Relaxed structures from a DFT study of perovskite BaZrO3; (110) film at -2% biaxial strain

They can include metastable forms, forms that only their symmetry keeps from distorting, and reference structures, such as a clean host or a free molecule. Many lattices were held, and may come from another functional. Learned potentials proposed many of the starting structures, and made any amorphous part.

A crystal, started in the perovskite structure (BaZrO3), relaxed in PBEsol while clamped as a (110) film:
{"group": "C2/m", "cell": {"a": 8.338, "b": 8.189, "c": 5.79, "beta": 133.98}, "sites": [["Ba", "4i", 0.2489, 0, 0.9989], ["O", "4g", 0, 0.272, 0], ["O", "4h", 0, 0.2721, 0.5], ["O", "4i", 0.2051, 0, 0.4553], ["Zr", "4f", 0.25, 0.25, 0.5]]}

A crystal, started in the perovskite structure (BaZrO3), relaxed in r2SCAN+rVV10 while clamped as a (110) film:
{"group": "C2/m", "cell": {"a": 8.364, "b": 8.22, "c": 5.812, "beta": 134.01}, "sites": [["Ba", "4i", 0.2486, 0.5, 0.4986], ["O", "4g", 0, 0.2326, 0], ["O", "4h", 0, 0.233, 0.5], ["O", "4i", 0.2145, 0.5, 0.9649], ["Zr", "4e", 0.25, 0.25, 0]]}

A crystal, started in the perovskite structure (BaZrO3), relaxed in LDA while clamped as a (110) film:
{"group": "Imma", "cell": {"a": 5.746, "b": 8.126, "c": 5.96}, "sites": [["Ba", "4e", 0, 0.25, 0.5009], ["O", "4e", 0, 0.25, 0.9515], ["O", "8g", 0.25, 0.0239, 0.25], ["Zr", "4a", 0, 0, 0]]}
